Relaxed surfaces of Sr20Ag33 (Cm)

Miller indices refer to the conventional cell with roughly a = 16.4 Å, b = 9.5 Å, c = 18.9 Å, beta = 98.5°. A slab's termination, or an adsorbate's site, needn't be the most stable one. Unless it was free, the lattice is the bulk crystal's, which may come from another functional.

A (001) slab (33 Ag and 20 Sr atoms), relaxed in r2SCAN+rVV10 with the first 24 atoms held:
53
Lattice="9.4818 0 0 4.6753 8.249 0 0 0 32.0515" pbc="T T F"
Ag 2.306 1.344 13.045
Ag 9.391 5.472 13.047
Ag 4.742 0.005 13.056
Ag 2.342 4.123 13.056
Ag 0.006 0.003 13.918
Ag 7.049 1.345 13.931
Ag 7.083 4.127 13.92
Ag 4.646 5.47 13.931
Sr 4.363 2.542 15.404
Sr 9.762 2.928 15.401
Sr 11.439 6.665 15.415
Sr 7.36 7.049 15.401
Ag 0.001 0.001 16.881
Ag 7.042 1.339 16.891
Ag 7.076 4.123 16.882
Ag 4.637 5.466 16.891
Ag 2.307 1.344 17.751
Ag 11.814 4.125 17.765
Ag 9.378 5.464 17.761
Ag 9.414 8.244 17.765
Sr 9.136 2.543 19.199
Sr 4.986 2.905 19.212
Sr 6.717 6.694 19.199
Sr 12.077 7.037 19.219
Sr 4.537 2.644 7.794
Sr 9.589 2.823 7.791
Sr 11.616 6.768 7.794
Sr 7.184 6.951 7.791
Ag 7.059 1.351 9.362
Ag 7.067 4.118 9.36
Ag 4.656 5.475 9.362
Ag 14.145 8.242 9.361
Ag 2.322 1.353 9.962
Ag 11.804 4.115 9.965
Ag 9.401 5.478 9.956
Ag 9.401 8.24 9.965
Sr 9.143 2.566 11.616
Sr 4.985 2.904 11.617
Sr 6.741 6.689 11.616
Sr 12.064 7.029 11.623
Ag 2.317 1.35 20.826
Ag 9.392 5.473 20.833
Ag 11.797 4.107 20.865
Ag 9.39 8.238 20.865
Ag 7.045 1.351 21.441
Ag 7.061 4.114 21.44
Ag 4.649 5.463 21.441
Ag 14.144 8.242 21.54
Sr 4.519 2.633 23.024
Sr 9.579 2.865 23.045
Sr 11.582 6.748 23.04
Sr 7.216 6.921 23.045
Ag 14.112 8.222 24.385

A (112) slab (66 Ag and 40 Sr atoms), relaxed in r2SCAN+rVV10 with the first 47 atoms held:
106
Lattice="9.4818 0 0 -2.2586 25.8909 0 0 0 26.8486" pbc="T T F"
Sr 6.908 2.764 11.18
Sr 2.53 2.522 11.327
Ag 7.149 14.684 11.298
Sr 6.848 23.048 11.439
Ag 0.063 20.94 11.569
Ag 0.051 25.006 11.628
Ag -0.012 9.196 11.75
Sr 2.726 22.826 11.7
Sr -0.312 17.474 11.778
Ag 2.408 15.306 11.899
Ag 2.366 19.38 11.936
Sr 2.07 11.863 12.132
Sr 5.086 17.205 12.054
Ag 4.777 25.544 12.133
Ag 4.723 9.653 12.175
Ag 4.716 13.745 12.267
Sr 7.391 11.642 12.413
Sr 4.464 6.232 12.525
Ag 7.113 19.998 12.534
Sr 0.165 6.039 12.59
Ag 7.056 8.233 12.717
Ag -0.029 14.386 12.876
Ag 2.318 8.733 13.186
Ag 0.058 23.129 13.663
Ag 2.4 17.45 13.942
Sr 2.183 25.83 14.134
Ag 4.806 23.642 14.157
Sr -2.078 25.627 14.241
Ag 4.742 11.83 14.285
Sr 4.461 20.216 14.4
Ag 7.139 18.087 14.554
Ag 7.135 22.186 14.643
Ag 7.078 6.258 14.657
Sr 0.31 19.976 14.672
Sr 6.764 14.633 14.766
Ag 0.006 12.454 14.879
Ag -0.038 16.529 14.919
Sr 2.685 14.357 15.033
Sr -0.349 8.995 15.133
Ag 2.376 22.696 15.112
Ag 2.316 6.797 15.162
Ag 2.306 10.897 15.244
Sr 4.999 8.769 15.382
Ag 4.703 17.159 15.519
Sr 2.105 3.401 15.56
Sr 7.177 3.11 15.655
Ag 4.66 5.391 15.69
Ag 7.106 3.095 7.962
Sr 4.844 5.315 8.182
Ag 7.223 23.319 8.222
Ag 2.335 3.386 8.278
Sr -0.192 5.438 8.291
Sr -0.088 25.836 8.384
Ag 0.091 17.697 8.564
Sr 4.999 25.68 8.607
Ag 2.449 23.756 8.716
Ag 4.704 2.075 8.766
Sr 2.184 20.279 8.798
Ag 2.417 12.048 8.889
Ag 4.796 18.143 9.029
Sr 7.407 20.068 9.03
Ag 4.783 22.319 8.992
Ag -0.034 2.305 9.067
Sr 4.512 14.659 9.139
Ag 7.126 16.687 9.335
Ag 7.126 12.542 9.373
Sr 0.273 14.452 9.383
Sr 6.892 9.067 9.586
Ag 0.055 22.783 9.56
Ag -0.025 11.104 9.713
Sr 2.512 8.778 9.794
Ag 2.406 17.162 9.898
Ag 2.363 5.529 10.152
Ag 4.736 11.533 10.206
Ag 4.723 0.091 10.661
Ag 4.806 20.314 10.93
Ag 9.44 0.436 11.025
Ag 7.048 11.515 15.881
Ag -0.098 5.846 16.134
Ag 4.777 25.738 16.134
Ag 7.118 20.277 16.592
Ag -0.035 14.668 16.915
Sr -0.18 22.957 17.049
Ag 2.388 20.716 17.094
Ag 2.306 9.067 17.261
Sr 4.97 22.721 17.296
Sr 2.099 17.369 17.437
Ag 4.723 19.279 17.44
Ag 4.726 15.141 17.473
Sr 7.337 17.161 17.687
Ag 4.629 3.677 17.782
Ag 7.063 9.518 17.823
Sr 4.443 11.767 17.783
Ag 7.056 13.685 17.782
Ag -0.05 19.745 17.924
Sr 0.181 11.557 18.025
Ag -0.115 3.898 18.06
Ag -0.091 8.078 18.105
Sr 6.83 6.156 18.172
Ag 2.279 14.132 18.25
Sr 4.699 0.542 18.276
Sr 9.276 0.664 18.386
Sr 2.45 6.048 18.411
Ag 4.623 8.532 18.6
Ag 2.265 2.697 18.681
Ag 6.97 2.842 18.874

A (11-3) slab (66 Ag and 40 Sr atoms), relaxed in r2SCAN+rVV10 with the first 42 atoms held:
106
Lattice="9.4818 0 0 2.1544 29.9283 0 0 0 25.7177" pbc="T T F"
Ag 6.952 26.872 11.043
Sr 2.044 5.445 11.091
Ag 7.036 9.159 11.141
Ag 2.391 2.012 11.311
Sr 7.375 5.736 11.307
Ag 4.697 3.605 11.472
Ag 4.592 21.204 11.492
Sr 11.308 29.788 11.464
Sr 5.075 0.149 11.715
Ag 2.31 8.703 11.721
Ag 2.211 26.328 11.714
Sr 9.002 24.207 11.89
Ag 4.515 27.927 11.874
Ag 9.339 20.82 11.984
Ag 9.431 3.063 12.14
Sr 4.868 24.475 12.092
Sr 6.78 18.683 12.266
Ag 2.187 22.29 12.32
Sr 2.37 18.804 12.548
Ag 9.26 27.375 12.565
Ag 7.064 11.341 12.858
Ag 6.925 21.867 12.859
Ag 4.722 5.784 13.199
Sr 2.102 14.375 13.283
Ag 2.317 10.894 13.413
Sr 7.206 14.543 13.511
Ag 2.396 0.162 13.624
Sr 9.107 8.685 13.688
Ag 4.634 12.375 13.718
Ag 9.466 5.23 13.887
Sr 4.985 8.965 13.886
Ag 2.286 6.826 14.04
Sr 6.753 3.072 14.052
Ag 2.184 24.428 14.076
Sr 2.67 3.371 14.296
Ag 9.393 11.952 14.266
Ag 9.286 29.552 14.298
Ag 9.439 1.217 14.453
Sr 6.614 27.405 14.452
Sr 2.453 27.704 14.648
Ag 7.027 6.283 14.72
Ag 6.947 23.972 14.657
Ag 2.405 4.807 7.9
Sr 6.893 7.864 8.195
Ag 2.235 29.122 8.305
Ag 7.102 4.414 8.438
Sr 2.5 8.073 8.366
Sr 4.497 2.274 8.489
Ag 9.441 5.873 8.574
Sr 0.249 2.51 8.691
Ag 9.37 23.515 8.738
Ag 6.932 28.734 8.85
Ag 7.109 0.281 8.926
Sr 4.325 26.605 8.884
Ag 4.717 5.539 9.138
Sr 9.55 26.838 9.096
Ag 6.953 17.844 9.199
Sr 2.052 21.034 9.276
Ag 4.593 23.159 9.267
Sr 7.139 21.245 9.39
Ag 6.93 24.624 9.37
Ag 2.226 17.58 9.625
Ag 4.544 29.838 9.565
Sr 9.176 15.586 9.833
Ag 4.563 18.941 9.916
Sr 4.743 15.597 10.05
Ag 2.201 24.22 9.988
Ag 9.33 18.787 10.164
Ag 9.453 8.069 10.305
Ag 7.128 2.511 10.604
Sr 4.475 11.151 10.711
Ag 6.998 13.241 10.675
Ag 4.713 7.732 10.776
Sr 9.63 11.293 10.842
Sr 4.375 21.842 14.906
Sr 9.501 21.927 15.021
Ag 9.268 25.398 15.008
Ag 4.697 0.709 15.157
Ag 4.532 25.076 15.466
Ag 4.638 14.329 15.612
Ag 2.223 19.564 15.667
Ag 2.294 8.917 15.786
Sr 9.286 17.461 15.787
Ag 9.383 14.162 15.9
Sr 4.695 17.498 15.952
Ag 9.438 3.314 16.202
Sr 6.822 11.891 16.329
Ag 2.255 15.471 16.267
Ag 7.051 8.52 16.403
Ag 9.383 9.991 16.506
Sr 2.448 12.078 16.501
Ag 6.995 15.302 16.6
Ag 9.263 27.61 16.615
Sr 4.431 6.306 16.666
Ag 4.716 2.938 16.835
Ag 7.048 4.415 16.913
Sr 9.654 6.54 16.884
Ag 4.61 9.615 17.043
Sr 2.094 0.71 17.066
Ag 4.537 27.277 17.181
Sr 7.327 0.947 17.277
Ag 6.878 28.734 17.324
Sr 2.001 25.066 17.395
Ag 2.265 4.025 17.462
Sr 7.088 25.299 17.585
Ag 2.092 28.338 17.845

A (001) slab (33 Ag and 20 Sr atoms), relaxed in r2SCAN+rVV10 with the first 28 atoms held:
53
Lattice="9.4818 0 0 4.6753 8.249 0 0 0 32.8373" pbc="T T F"
Ag 9.389 5.471 12.048
Ag 2.318 1.35 12.123
Ag 11.797 4.117 12.089
Ag 9.399 8.234 12.089
Sr 9.133 2.577 13.657
Sr 4.999 2.913 13.666
Sr 6.746 6.675 13.657
Sr 12.066 7.031 13.691
Ag 4.742 0.005 15.12
Ag 2.306 1.344 15.109
Ag 2.342 4.123 15.12
Ag 9.391 5.472 15.111
Ag 0.006 0.003 15.982
Ag 7.049 1.345 15.995
Ag 7.083 4.127 15.984
Ag 4.646 5.47 15.995
Sr 4.363 2.542 17.468
Sr 9.762 2.928 17.465
Sr 11.439 6.665 17.479
Sr 7.36 7.049 17.465
Ag 0.001 0.001 18.945
Ag 7.076 4.123 18.946
Ag 7.042 1.339 18.955
Ag 4.637 5.466 18.955
Ag 2.307 1.344 19.815
Ag 11.814 4.125 19.829
Ag 9.378 5.464 19.825
Ag 9.414 8.244 19.829
Ag 2.317 1.35 7.846
Sr 4.469 2.604 9.839
Sr 9.659 2.759 9.828
Sr 7.162 7.043 9.828
Sr 11.602 6.76 9.888
Ag 7.072 4.121 11.349
Ag 7.046 1.353 11.416
Ag 4.651 5.462 11.416
Ag 14.131 8.234 11.489
Sr 9.141 2.563 21.254
Sr 4.981 2.902 21.256
Sr 6.737 6.689 21.254
Sr 12.058 7.026 21.261
Ag 2.32 1.352 22.908
Ag 11.803 4.115 22.918
Ag 9.397 5.476 22.922
Ag 9.4 8.239 22.918
Ag 7.059 1.351 23.509
Ag 7.064 4.116 23.514
Ag 4.656 5.475 23.509
Ag 14.142 8.24 23.505
Sr 4.532 2.641 25.079
Sr 9.592 2.818 25.079
Sr 11.616 6.768 25.081
Sr 7.181 6.955 25.079

A (310) slab (99 Ag and 60 Sr atoms), relaxed in r2SCAN+rVV10 with the first 61 atoms held:
159
Lattice="16.4985 0 0 -1.3734 18.8688 0 0 0 29.1475" pbc="T T F"
Sr 4.272 7.819 11.99
Sr 6.796 11.364 12.043
Sr 12.545 4.041 12.402
Ag 1.406 6.28 12.409
Ag 15.132 6.256 12.437
Sr 12.345 7.969 12.418
Ag 6.891 5.636 12.511
Ag 9.654 5.673 12.474
Sr 4.331 0.257 12.858
Ag 6.871 2.632 12.915
Ag 9.653 2.635 12.866
Ag 1.406 1.757 12.974
Ag 15.122 1.778 13.029
Sr 3.965 4.11 13.008
Ag 0.036 17.689 13.342
Sr 11.206 15.367 13.373
Ag 13.751 17.708 13.401
Sr 12.2 0.345 13.513
Ag 5.507 16.83 13.511
Ag 8.287 16.826 13.453
Ag 0.03 13.136 13.935
Ag 5.505 13.825 13.891
Ag 8.273 13.87 13.856
Sr 2.868 11.539 13.988
Ag 13.752 13.119 13.988
Sr 2.599 15.429 13.963
Ag 13.784 10.29 14.295
Sr 10.847 11.659 14.341
Sr 8.391 8.075 14.392
Sr -0.126 8.262 14.704
Sr 0.217 4.345 14.769
Ag 13.793 5.901 14.842
Ag 5.537 6.581 14.753
Ag 2.77 6.673 14.785
Ag 11.027 5.937 14.857
Sr 8.475 0.548 15.208
Ag 13.8 2.938 15.21
Ag 5.549 2.059 15.325
Ag 11.021 2.934 15.27
Ag 2.767 2.077 15.38
Sr 8.115 4.385 15.351
Sr 15.322 15.666 15.708
Ag 1.398 18.007 15.749
Ag 4.181 17.991 15.694
Ag 12.426 17.139 15.81
Sr 16.346 0.647 15.866
Ag 9.646 17.131 15.859
Ag 9.651 14.126 16.243
Ag 12.414 14.127 16.218
Sr 7.048 11.834 16.276
Ag 4.177 13.438 16.288
Ag 1.405 13.517 16.314
Sr 6.736 15.725 16.327
Sr 12.559 8.422 16.693
Sr 15.083 11.967 16.745
Sr 4.334 4.644 17.104
Ag 6.92 6.859 17.139
Ag 9.693 6.883 17.111
Sr 4.133 8.572 17.121
Ag 15.178 6.239 17.213
Ag 1.442 6.276 17.176
Sr 4.397 3.481 7.767
Ag 1.552 5.122 7.768
Ag 6.896 5.634 7.761
Ag 9.607 5.881 7.809
Ag 15.319 4.833 7.959
Sr 4.171 7.408 7.976
Ag 15.038 2.048 8.244
Ag 1.306 2.299 8.184
Ag 6.838 1.144 8.348
Ag 9.624 1.16 8.292
Sr 12.187 3.703 8.325
Sr 11.266 18.554 8.276
Ag 5.447 17.184 8.708
Ag 8.232 17.214 8.665
Sr 3.014 14.775 8.756
Ag -0.032 16.082 8.818
Ag 13.687 16.108 8.836
Sr 2.492 18.642 8.898
Ag 13.72 13.236 9.217
Ag 0.008 13.26 9.188
Ag 8.15 11.722 9.331
Ag 5.501 12.601 9.261
Sr 10.772 14.745 9.312
Ag 5.728 9.861 9.482
Sr 0.149 7.482 9.647
Sr 11.254 10.664 9.557
Sr 2.674 11.06 9.837
Sr 8.458 3.765 9.989
Ag 13.784 6.008 9.997
Ag 11.024 6.179 10.109
Sr 8.059 7.698 10.076
Ag 5.534 5.299 10.164
Ag 2.781 5.372 10.189
Sr -1.209 18.799 10.391
Ag 5.523 2.32 10.519
Ag 13.752 1.482 10.65
Ag 10.999 1.56 10.647
Ag 2.748 2.316 10.555
Sr -0.165 3.783 10.7
Sr 7.054 15.041 10.889
Ag 12.399 17.339 11.002
Ag 9.634 17.351 11.044
Sr 8.088 0.055 11.147
Ag 1.376 16.563 11.149
Ag 4.154 16.559 11.115
Ag 9.582 12.839 11.526
Ag 4.153 13.538 11.523
Sr 15.277 11.232 11.559
Ag 12.372 12.81 11.593
Ag 1.398 13.506 11.554
Sr 14.954 15.113 11.619
Sr 12.616 0.863 17.569
Ag 1.436 3.222 17.587
Ag 15.16 3.214 17.61
Ag 6.909 2.429 17.723
Ag 9.679 2.418 17.68
Sr 12.276 4.738 17.823
Ag 8.312 18.277 18.042
Sr 2.99 15.98 18.071
Ag 5.541 18.3 18.085
Ag 13.792 17.435 18.198
Ag 0.067 17.463 18.16
Sr 4.014 0.972 18.332
Ag 8.313 13.655 18.648
Ag 0.037 14.448 18.557
Ag 13.777 14.394 18.588
Sr 11.202 12.105 18.681
Ag 5.53 13.72 18.688
Sr 10.882 16.028 18.736
Sr 0.244 8.702 18.918
Ag 5.474 10.85 18.975
Sr 8.099 9 19.116
Sr 2.623 12.289 19.105
Ag 13.828 7.266 19.438
Ag 11.082 7.49 19.417
Sr 8.571 4.998 19.452
Ag 5.608 6.471 19.538
Ag 2.794 6.502 19.551
Sr 0.316 1.145 19.831
Ag 5.617 3.638 19.895
Ag 2.839 3.694 19.929
Ag 13.853 2.589 20.016
Sr -0.217 5.02 19.988
Ag 11.067 2.609 20.064
Sr 7.167 16.236 20.309
Ag 12.49 18.627 20.374
Ag 9.703 18.675 20.4
Sr 8.02 1.248 20.464
Ag 1.47 17.584 20.544
Ag 4.247 17.691 20.505
Sr 15.284 12.408 20.809
Ag 1.392 14.762 20.935
Ag 4.187 14.853 20.87
Sr 14.924 16.296 20.946
Ag 9.679 13.965 21.006
Ag 12.427 14.081 20.986
Sr 4.213 8.808 21.173
Sr 6.71 12.482 21.347

A (101) slab (66 Ag and 40 Sr atoms), relaxed in r2SCAN+rVV10 with the first 53 atoms held:
106
Lattice="9.5472 0 0 0 26.7774 0 0 0 24.9222" pbc="T T F"
Ag 4.774 26.611 10.046
Ag 2.388 21.007 10.135
Ag 7.159 21.007 10.135
Ag 0 26.638 10.083
Ag 0 15.38 10.258
Ag 4.774 15.384 10.252
Ag 2.394 9.877 10.499
Ag 7.153 9.877 10.499
Ag 0 4.324 10.701
Sr 2.44 2.199 10.887
Sr 7.107 2.199 10.887
Ag 0 19.977 11.128
Ag 4.774 19.973 11.13
Sr 0 23.336 11.104
Sr 4.774 23.33 11.119
Ag 2.386 25.644 11.06
Ag 7.162 25.644 11.06
Ag 2.391 14.369 11.26
Ag 7.157 14.369 11.26
Sr 2.385 17.712 11.27
Sr 7.162 17.712 11.27
Sr 2.32 6.594 11.368
Sr 7.227 6.594 11.368
Ag 4.774 8.807 11.423
Sr 4.774 12.147 11.398
Sr 0 12.173 11.407
Ag 0 8.897 11.496
Ag 2.388 24.208 13.426
Ag 7.159 24.208 13.426
Sr 4.774 26.473 13.436
Sr 2.403 20.892 13.473
Sr 7.145 20.892 13.473
Sr 0 26.421 13.487
Sr 0 15.34 13.609
Sr 4.774 15.33 13.603
Ag 0 18.686 13.619
Ag 4.774 18.673 13.618
Ag 4.774 7.382 13.792
Sr 2.402 9.706 13.77
Sr 7.145 9.706 13.77
Ag 2.387 13.072 13.75
Ag 7.161 13.072 13.75
Ag 0 7.428 13.851
Sr 0 4.068 13.968
Sr 4.774 4.068 14.04
Ag 0 23.149 14.356
Ag 4.774 23.208 14.437
Ag 2.384 17.665 14.622
Ag 7.163 17.665 14.622
Ag 0 12.039 14.742
Ag 4.774 12.041 14.742
Ag 2.391 6.41 14.8
Ag 7.156 6.41 14.8
Sr 2.356 26.669 7.725
Sr 7.191 26.669 7.725
Sr 0 5.445 7.794
Ag 2.381 3.299 7.909
Ag 7.166 3.299 7.909
Sr 0 21.131 7.868
Sr 4.774 21.134 7.873
Sr 2.389 15.53 7.992
Sr 7.159 15.53 7.992
Sr 4.774 5.338 8.146
Ag 0 24.524 8.114
Ag 4.774 24.538 8.104
Ag 2.387 18.921 8.229
Ag 7.16 18.921 8.229
Sr 0 9.917 8.299
Sr 4.774 9.896 8.274
Ag 0 13.311 8.331
Ag 4.774 13.307 8.321
Ag 4.774 2.084 8.451
Ag 0 2.21 8.656
Ag 2.392 23.43 8.811
Ag 7.155 23.43 8.811
Ag 0 17.809 8.93
Ag 4.774 17.816 8.936
Ag 2.388 12.217 9.046
Ag 7.159 12.217 9.046
Ag 0 20.807 15.812
Ag 4.774 20.809 15.816
Ag 2.387 15.234 15.941
Ag 7.16 15.234 15.941
Ag 0 9.622 16.056
Ag 4.774 9.634 16.084
Ag 4.774 25.32 16.348
Ag 2.369 4.191 16.405
Ag 7.179 4.191 16.405
Ag 0 14.129 16.648
Ag 4.774 14.127 16.647
Ag 2.387 19.729 16.553
Ag 7.161 19.729 16.553
Sr 2.353 23.119 16.629
Sr 7.194 23.119 16.629
Sr 2.503 0.921 16.72
Sr 7.044 0.921 16.72
Ag 2.38 8.529 16.765
Ag 7.167 8.529 16.765
Ag 0 2.938 16.924
Sr 0 17.513 16.896
Sr 4.774 17.513 16.886
Sr 2.385 11.923 17.009
Sr 7.162 11.923 17.009
Ag 4.774 3.135 17.102
Sr 0 6.398 17.147
Sr 4.774 6.456 17.16

A (31-1) slab (99 Ag and 60 Sr atoms), relaxed in r2SCAN+rVV10 with the first 60 atoms held:
159
Lattice="16.4985 0 0 6.8382 18.8612 0 0 0 29.1254" pbc="T T F"
Ag 6.891 5.039 11.916
Sr 3.965 3.437 12.017
Ag 15.132 5.658 11.999
Ag 17.904 5.689 11.978
Sr 4.272 7.283 11.957
Sr 12.345 7.321 12.408
Sr 15.259 10.691 12.404
Ag 12.388 12.241 12.815
Sr 7.035 14.544 12.809
Sr 6.796 10.703 12.891
Ag 9.616 12.312 12.86
Ag 17.862 12.919 12.944
Ag 20.625 12.927 12.919
Ag 17.857 15.925 13.321
Ag 20.638 15.945 13.275
Sr 15.314 18.301 13.26
Sr 14.947 14.447 13.424
Ag 9.61 16.801 13.432
Ag 12.393 16.798 13.375
Ag 2.767 0.877 13.808
Ag 5.549 0.873 13.75
Sr 16.716 3.226 13.781
Ag 11.021 1.735 13.915
Ag 13.8 1.753 13.858
Sr 6.686 18.233 13.922
Ag 13.793 4.715 14.24
Ag 11.027 4.746 14.264
Ag 5.537 5.395 14.323
Sr 8.391 6.933 14.346
Sr 8.115 3.12 14.355
Ag 2.77 5.476 14.377
Sr 16.373 7.035 14.695
Ag 13.784 9.102 14.805
Sr 19.367 10.388 14.819
Sr 10.847 10.415 15.191
Ag 13.752 11.917 15.213
Ag 16.529 11.947 15.166
Sr 11.206 14.248 15.177
Ag 5.505 12.625 15.295
Ag 8.273 12.678 15.272
Ag 8.287 15.641 15.618
Sr 19.456 18.017 15.616
Ag 22.006 15.63 15.675
Ag 16.535 16.504 15.727
Sr 19.098 14.161 15.764
Ag 13.751 16.508 15.789
Ag 9.692 0.579 16.102
Sr 4.334 2.934 16.118
Ag 6.91 0.585 16.161
Ag 1.441 1.456 16.216
Ag 15.158 1.441 16.263
Sr 10.826 17.939 16.272
Ag 15.178 4.451 16.621
Ag 17.941 4.496 16.594
Sr 12.252 2.849 16.721
Ag 6.92 5.07 16.703
Ag 9.693 5.1 16.682
Sr 12.559 6.695 16.661
Sr 4.133 6.733 17.113
Sr 7.048 10.102 17.108
Sr 4.238 7.698 7.941
Sr 7.13 11.175 7.869
Ag 20.635 12.682 8.124
Ag 17.885 12.92 8.159
Ag 12.391 13.467 8.237
Sr 15.362 15.1 8.201
Sr 15.057 11.237 8.332
Ag 9.614 13.554 8.27
Ag 12.323 16.321 8.579
Ag 9.549 16.42 8.618
Sr 0.321 0.026 8.662
Ag 20.603 17.457 8.711
Sr 6.631 15.002 8.788
Ag 17.816 17.459 8.756
Ag 10.964 1.432 9.115
Ag 13.751 1.39 9.07
Sr 8.549 3.887 9.137
Ag 2.726 2.448 9.225
Ag 5.507 2.455 9.183
Sr 14.858 18.831 9.299
Ag 2.721 5.319 9.55
Ag 5.527 5.255 9.526
Sr 16.263 3.742 9.689
Ag 10.979 6.235 9.704
Ag 13.732 6.211 9.67
Sr 16.699 7.61 9.864
Ag 5.494 9.664 10.11
Sr 11.087 10.927 10.108
Sr 8.015 7.627 10.217
Sr 19.421 14.853 10.388
Sr 19.079 11.003 10.487
Ag 5.494 12.509 10.52
Ag 8.273 12.544 10.467
Ag 13.747 13.15 10.593
Ag 16.503 13.241 10.568
Sr 11.15 18.616 10.788
Ag 16.505 16.26 10.929
Ag 13.731 16.25 10.964
Ag 8.258 17.067 11.029
Sr 10.826 14.734 11.057
Ag 21.983 17.074 11.08
Sr 12.529 3.569 11.293
Ag 1.419 1.216 11.402
Ag 15.143 1.22 11.454
Ag 6.875 2.025 11.545
Ag 9.651 2.05 11.518
Sr 19.046 18.543 11.556
Ag 9.663 5.131 11.891
Ag 20.675 11.691 17.524
Sr 15.308 13.966 17.519
Sr 15.097 10.129 17.61
Ag 17.898 11.766 17.558
Ag 12.376 12.309 17.606
Ag 9.611 12.235 17.662
Ag 9.643 15.327 18.012
Ag 12.411 15.37 17.988
Sr 7.085 17.714 17.975
Ag 17.892 16.205 18.123
Ag 20.665 16.197 18.074
Sr 6.756 13.843 18.236
Ag 11.048 0.335 18.501
Ag 13.81 0.371 18.48
Sr 8.492 2.639 18.452
Ag 2.795 1.108 18.608
Ag 5.568 1.124 18.57
Sr 14.982 17.632 18.746
Ag 5.55 4.132 18.905
Ag 2.804 4.152 18.944
Ag 13.801 4.815 18.997
Sr 16.702 6.326 19.002
Sr 16.387 2.522 19.135
Ag 11.03 4.927 19.127
Sr 11.232 9.714 19.301
Sr 8.1 6.447 19.414
Ag 5.61 8.573 19.535
Sr 19.085 9.787 19.665
Ag 8.289 11.054 19.843
Sr 19.525 13.695 19.811
Ag 5.533 11.293 19.906
Ag 13.748 12.049 19.973
Ag 16.538 12.186 19.952
Sr 11.277 17.406 20.241
Ag 13.796 14.872 20.327
Ag 16.578 15.027 20.307
Sr 10.734 13.477 20.364
Ag 8.342 15.947 20.417
Ag 22.06 16.063 20.463
Sr 12.6 2.516 20.815
Ag 8.301 18.775 20.777
Ag 15.168 0.003 20.856
Ag 9.746 0.937 20.903
Sr 18.997 17.417 20.874
Ag 6.975 1.062 20.951
Ag 9.537 3.761 21.167
Sr 4.302 6.144 21.165
Sr 3.907 2.264 21.346
Ag 6.809 3.9 21.316
Ag 15.24 4.564 21.322
Ag 17.969 4.464 21.355
